Relaxed surfaces of Sr3CrN3 (P63/m)

Miller indices refer to the conventional cell with roughly a = 7.8 Å, c = 5.2 Å. A slab's termination, or an adsorbate's site, needn't be the most stable one. Unless it was free, the lattice is the bulk crystal's, which may come from another functional.

A (0001) slab (6 Cr, 18 N and 18 Sr atoms), relaxed in r2SCAN:
42
Lattice="7.7867 0 0 -3.8934 6.7435 0 0 0 28.4277" pbc="T T F"
Sr 0.757 2.326 7.71
Sr -2.257 4.925 7.71
Sr 1.5 6.236 7.71
N 2.977 0.789 7.774
Cr 3.893 2.248 7.786
N 5.615 2.184 7.774
N 3.088 3.771 7.774
Sr 2.498 0.569 10.291
Sr 6.045 1.879 10.291
N 0.729 2.944 10.295
Sr 3.137 4.296 10.291
Cr 0 4.496 10.267
N -1.708 4.64 10.295
N 0.979 5.903 10.295
N 2.938 0.826 12.925
N 5.603 2.131 12.925
Cr 3.893 2.248 12.947
Sr 0.741 2.413 12.903
N 3.139 3.786 12.925
Sr -2.174 4.895 12.903
Sr 1.433 6.179 12.903
Sr 2.46 0.565 15.525
Sr 6.068 1.848 15.525
N 0.754 2.957 15.502
Sr 3.152 4.331 15.525
Cr 0 4.496 15.481
N -1.709 4.612 15.502
N 0.955 5.918 15.502
N 2.915 0.841 18.133
N 5.601 2.104 18.133
Sr 0.756 2.448 18.137
N 3.164 3.799 18.133
Sr -2.151 4.865 18.137
Sr 1.396 6.174 18.137
Cr 3.893 2.248 18.161
Cr 0 4.496 20.641
Sr 2.393 0.508 20.718
Sr 6.15 1.819 20.718
N 0.805 2.972 20.654
Sr 3.137 4.417 20.718
N -1.722 4.56 20.654
N 0.917 5.955 20.654

A (10-10) slab (4 Cr, 12 N and 12 Sr atoms), relaxed in r2SCAN:
28
Lattice="5.2111 0 0 0 7.7867 0 0 0 27.7646" pbc="T T F"
Sr 3.908 2.267 7.685
N 1.303 2.733 8.096
Sr 3.908 5.971 9.019
Cr 1.303 3.828 9.407
N 1.303 5.552 9.388
Sr 1.303 0.668 9.619
N 3.908 0.687 10.021
N 1.303 3.096 10.961
Sr 3.908 3.125 11.448
Cr 3.908 7.758 11.598
N 3.908 6.056 11.742
Sr 1.303 5.549 12.038
N 3.908 0.933 13.012
Sr 1.303 1.432 13.332
Sr 3.908 6.355 14.433
N 1.303 6.854 14.753
Sr 3.908 2.238 15.726
N 1.303 1.731 16.023
Cr 1.303 0.029 16.167
Sr 1.303 4.662 16.317
N 3.908 4.691 16.803
N 1.303 7.1 17.744
Sr 3.908 7.119 18.146
N 3.908 2.234 18.377
Cr 3.908 3.959 18.357
Sr 1.303 1.816 18.746
N 3.908 5.054 19.669
Sr 1.303 5.52 20.08

A (10-12) slab (10 Cr, 30 N and 30 Sr atoms), relaxed in r2SCAN:
70
Lattice="7.7867 0 0 0 14.4587 0 0 0 28.6522" pbc="T T F"
Sr 1.597 13.808 7.819
N 7.108 12.887 8.363
Sr 4.753 11.711 8.668
Cr 0.063 11.447 8.829
N 1.798 11.42 8.792
Sr 2.995 2.907 9.217
N 6.852 10.131 9.321
Sr 1.575 8.92 9.689
N 4.794 1.459 10.045
N 2.116 0.333 10.106
Sr 5.579 7.907 10.131
Cr 3.815 0.115 10.299
Sr 6.935 0.065 10.263
N 3.075 6.884 10.581
N 4.566 13.118 10.834
Sr 0.642 5.449 11.055
Cr 3.857 5.459 11.11
N 5.566 5.414 11.218
Sr 2.136 12.123 11.271
N 2.92 4.054 11.489
Sr 6.398 11.021 11.729
Sr 5.391 2.861 12.038
N 1.018 9.707 12.239
Sr 1.743 1.533 12.503
Cr 0.024 8.383 12.686
N 6.102 8.529 12.656
Sr 3.159 8.236 12.801
N 7.059 0.528 12.927
N 0.743 6.931 13.239
Cr 0.005 13.562 13.545
Sr 4.635 13.721 13.462
N 1.71 13.431 13.593
Sr 6.039 5.983 13.666
Sr 2.472 4.75 14.073
N 6.827 12.24 14.059
N 4.853 3.441 14.593
Sr 1.421 10.931 14.579
Sr 5.641 9.698 14.987
Cr 3.888 2.119 15.107
N 2.183 2.25 15.059
Sr 7.045 1.96 15.191
N 3.151 8.75 15.414
N 4.621 0.694 15.726
Sr 0.734 7.445 15.851
N 5.578 7.152 15.996
Cr 3.869 7.298 15.966
Sr 2.151 14.148 16.149
N 2.875 5.974 16.413
Sr 6.289 12.82 16.614
Sr 5.282 4.66 16.923
N 0.974 11.627 17.163
Sr 1.758 3.558 17.381
N 6.114 10.267 17.435
Cr 0.036 10.222 17.542
Sr 3.252 10.232 17.597
N 7.114 2.563 17.819
N 0.819 8.797 18.071
Cr 0.079 1.107 18.354
Sr 4.745 1.157 18.389
N 1.777 0.89 18.546
Sr 6.102 7.774 18.521
N 6.886 14.222 18.607
Sr 2.318 6.761 18.963
N 4.828 5.55 19.331
Sr 0.898 12.774 19.435
Cr 3.831 4.234 19.823
N 2.095 4.261 19.86
Sr 6.928 3.97 19.984
N 4.572 2.794 20.29
Sr 2.297 1.873 20.833

A (11-22) slab (10 Cr, 30 N and 30 Sr atoms), relaxed in r2SCAN:
70
Lattice="9.3696 0 0 0 13.487 0 0 0 27.5673" pbc="T T F"
Sr 1.181 10.66 7.922
Sr 5.212 11.147 8.333
Sr 4.699 6.213 8.739
N 5.002 8.68 8.698
N 9.046 12.525 9.048
N 8.839 9.697 9.375
Cr 3.549 8.864 9.537
Cr 8.158 11.225 9.63
N 2.924 10.461 9.747
Sr 7.678 4.25 9.962
Sr 7.106 0.592 10.21
N 2.855 7.424 10.156
Sr 6.89 8.47 10.39
N 6.633 11.45 10.42
Sr 1.893 4.879 10.738
Sr 1.493 13.11 10.656
N 1.769 2.231 10.879
N 5.919 5.918 10.991
Sr 0.966 9.017 11.241
N 5.812 3.023 11.266
Cr 5.126 4.534 11.639
Cr 0.306 2.328 11.678
Sr 4.417 11.032 11.949
N 9.09 3.905 12.049
N 8.845 0.874 12.109
Sr 3.69 1.894 12.425
Sr 3.922 7.323 12.51
N 3.691 4.643 12.588
Sr 7.944 11.617 12.804
N 7.937 8.799 12.861
Sr 7.701 6.136 13.093
N 2.61 12.663 13.117
Sr 7.092 2.421 13.4
N 2.45 9.702 13.395
Cr 1.829 11.263 13.739
Cr 6.528 8.967 13.828
Sr 1.265 4.322 14.167
N 5.907 10.528 14.172
N 5.748 7.568 14.45
Sr 0.657 0.607 14.475
N 0.421 11.431 14.707
Sr 0.413 8.614 14.763
N 4.666 2.1 14.979
Sr 4.667 4.85 15.142
Sr 4.436 12.908 15.058
N 8.637 2.839 15.519
N 8.882 5.869 15.459
Sr 3.94 9.199 15.618
Cr 3.231 2.209 15.928
Cr 8.052 4.415 15.889
N 2.545 3.721 16.301
Sr 7.391 11.214 16.327
N 2.438 0.825 16.576
N 6.589 4.512 16.689
Sr 6.464 1.864 16.829
Sr 6.864 7.12 16.911
N 1.725 8.78 17.147
Sr 1.468 11.761 17.177
Sr 1.252 6.151 17.357
N 5.502 12.806 17.411
Sr 0.679 2.494 17.606
N 5.433 9.77 17.82
Cr 0.199 9.005 17.937
Cr 4.809 11.366 18.03
N 8.888 10.534 18.193
N 8.681 7.705 18.519
Sr 3.658 0.53 18.828
N 3.356 11.55 18.869
Sr 3.145 9.084 19.234
Sr 7.177 9.57 19.645
